Relaxed structures from a DFT study of the aqueous oxidation of the Si-P bond of SiH2(OH)-PH2 (a cluster model of phosphorus-doped silicon) by peracetic acid; 3 further explicit waters, multistep oxidation

They can include metastable forms and fragments. Learned potentials proposed many of the starting structures.

The reactants' complex (2 C, 15 H, 7 O, 1 P and 1 Si atoms, singlet), relaxed in B3LYP-D4 in a continuum of water:
26
pbc="F F F"
O -0.389 0.742 -2.322
Si -1.533 1.795 -1.741
P -1.502 2.097 0.498
O 1.626 -1.879 -0.029
O 0.973 -1.589 1.209
C 1.287 -0.374 1.706
C 0.647 -0.181 3.047
O 2.011 0.42 1.14
O 2.144 1.002 -1.594
O -2.244 -1.974 0.652
O -0.51 -1.844 -1.555
H 0.571 0.896 -2.073
H -2.84 1.216 -2.128
H -1.373 3.134 -2.365
H -1.309 0.724 0.801
H -0.123 2.435 0.544
H -0.561 -2.459 -2.303
H -0.23 -0.828 3.174
H 1.393 -0.434 3.818
H 0.371 0.876 3.159
H 2.157 0.733 -0.649
H 2.46 1.918 -1.599
H -1.667 -1.639 1.355
H -1.675 -1.951 -0.148
H 0.835 -1.908 -0.658
H -0.521 -0.93 -1.94

The products' complex (2 C, 15 H, 7 O, 1 P and 1 Si atoms, singlet), relaxed in B3LYP-D4 in a continuum of water:
26
pbc="F F F"
O 1.644 1.628 -1.852
Si 0.905 0.448 -2.719
P 2.072 0.043 1.541
O 1.719 1.321 0.811
O -1.107 -0.655 1.169
C -1.001 -1.81 0.772
C -1.06 -3.015 1.665
O -0.791 -2.107 -0.504
O -0.663 2.676 1.013
O -2.1 1.928 -1.168
O -0.544 0.004 -2.06
H 1.886 -1.121 0.778
H 1.694 -0.806 -2.754
H 0.731 1.01 -4.077
H 3.415 -0.011 1.949
H 1.33 -0.163 2.714
H 0.199 2.198 0.972
H -0.043 -3.431 1.755
H -1.697 -3.794 1.221
H -1.427 -2.738 2.661
H -1.179 0.725 -1.753
H 1.729 1.505 -0.87
H -1.616 2.229 -0.353
H -0.43 3.617 1.008
H -0.713 -1.273 -1.066
H -2.952 1.592 -0.851

An intermediate (2 C, 15 H, 7 O, 1 P and 1 Si atoms, singlet), relaxed in B3LYP-D4 in a continuum of water:
26
pbc="F F F"
O -1.667 -0.394 -0.156
Si -1.293 -1.103 1.268
P 0.616 -0.095 2.046
O 0.377 0.764 3.364
O 1.174 -1.518 -0.017
C 1.201 -1.215 -1.241
C 2.391 -1.616 -2.084
O 0.258 -0.577 -1.817
O -2.029 2.341 0.384
O -1.487 2.486 3.046
O 0.364 0.174 -4.437
H -0.381 1.461 3.281
H -1.076 -2.561 1.263
H -2.338 -0.718 2.241
H 1.625 -0.985 2.419
H 1.154 0.757 1.073
H -0.935 -0.442 -0.879
H 3.123 -2.189 -1.502
H 2.051 -2.211 -2.946
H 2.87 -0.707 -2.484
H 0.949 -0.452 -4.889
H -1.93 1.409 0.086
H -1.715 2.45 2.078
H -1.358 2.834 -0.114
H -2.3 2.235 3.512
H 0.358 -0.127 -3.494

An intermediate (2 C, 15 H, 7 O, 1 P and 1 Si atoms, singlet), relaxed in B3LYP-D4 in a continuum of water:
26
pbc="F F F"
O 0.897 -2.01 -1.898
Si 1.108 -0.503 -2.483
P 1.963 0.847 -0.827
O 2.905 0.148 0.145
O -1.47 1.538 1.048
C -1.972 0.945 -0.018
C -2.377 1.894 -1.107
O -2.071 -0.277 -0.116
O 1.641 -1.249 2.059
O -0.583 0.035 2.973
O -0.3 -2.327 0.407
H 0.417 -2.158 -1.02
H 2.118 -0.554 -3.561
H -0.133 0.17 -2.938
H 0.875 1.466 -0.176
H 2.565 1.945 -1.483
H 2.183 -0.745 1.395
H -2.989 1.38 -1.858
H -1.46 2.273 -1.587
H -2.915 2.757 -0.69
H 0.252 -0.424 2.701
H 2.265 -1.715 2.635
H -1.199 -0.679 3.2
H -1.153 0.879 1.757
H 0.387 -2.042 1.053
H -0.954 -1.594 0.392

An intermediate (2 C, 15 H, 7 O, 1 P and 1 Si atoms, singlet), relaxed in B3LYP-D4 in a continuum of water:
26
pbc="F F F"
O 0.15 -1.458 -0.181
Si 1.458 -0.432 -0.124
P 2.145 -1.761 2.067
O 1.084 -1.934 3.288
O 1.152 0.498 -1.615
C 0.093 0.621 -2.377
C 0.237 1.605 -3.499
O -0.948 -0.022 -2.177
O -2.814 1.167 -0.369
O -1.272 -1.446 2.254
O -1.589 1.271 2.084
H -0.476 -1.178 -0.892
H 1.406 0.717 0.799
H 2.783 -0.916 -0.551
H 2.679 -3.063 1.901
H 3.257 -1.181 2.72
H -0.7 1.64 1.964
H -0.65 1.595 -4.143
H 0.376 2.61 -3.07
H 1.139 1.371 -4.083
H -2.21 0.766 -1.026
H -3.065 2.021 -0.752
H -0.957 -1.588 1.335
H 0.141 -1.739 2.975
H -1.417 -0.466 2.286
H -2.002 1.304 1.185

An intermediate (2 C, 15 H, 7 O, 1 P and 1 Si atoms, singlet), relaxed in B3LYP-D4 in a continuum of water:
26
pbc="F F F"
O -0.783 -1.369 -2.545
Si -0.336 -0.576 -1.144
P 0.553 1.253 -2.462
O 1.144 2.354 -1.529
O -1.01 -1.97 -0.12
C -0.992 -2.021 1.177
C -1.602 -3.26 1.774
O -0.512 -1.127 1.898
O -0.387 3.041 0.563
O 0.675 1.186 1.939
O 2.718 1.461 0.451
H -1.214 -2.228 -2.415
H 1.027 -0.741 -0.584
H -1.244 0.41 -0.511
H -0.371 1.862 -3.353
H 1.543 0.885 -3.412
H -1.32 2.916 0.33
H -1.048 -4.142 1.416
H -2.64 -3.362 1.422
H -1.578 -3.224 2.87
H 0.126 2.842 -0.273
H 0.122 1.916 1.455
H 3.142 0.636 0.167
H 0.216 0.29 1.829
H 2.207 1.785 -0.346
H 1.562 1.185 1.403

A reactant or product on its own (5 H, 2 O, 1 P and 1 Si atoms, singlet), relaxed in B3LYP-D4 in a continuum of water:
9
pbc="F F F"
O -1.731 0.521 -0.282
Si -0.201 1.071 -0.022
O 0.638 0.095 1.021
P 1.21 -1.462 0.866
H -1.879 -0.206 -0.907
H 0.544 1.127 -1.3
H -0.341 2.372 0.651
H 1.738 -1.398 -0.458
H 0.021 -2.12 0.432
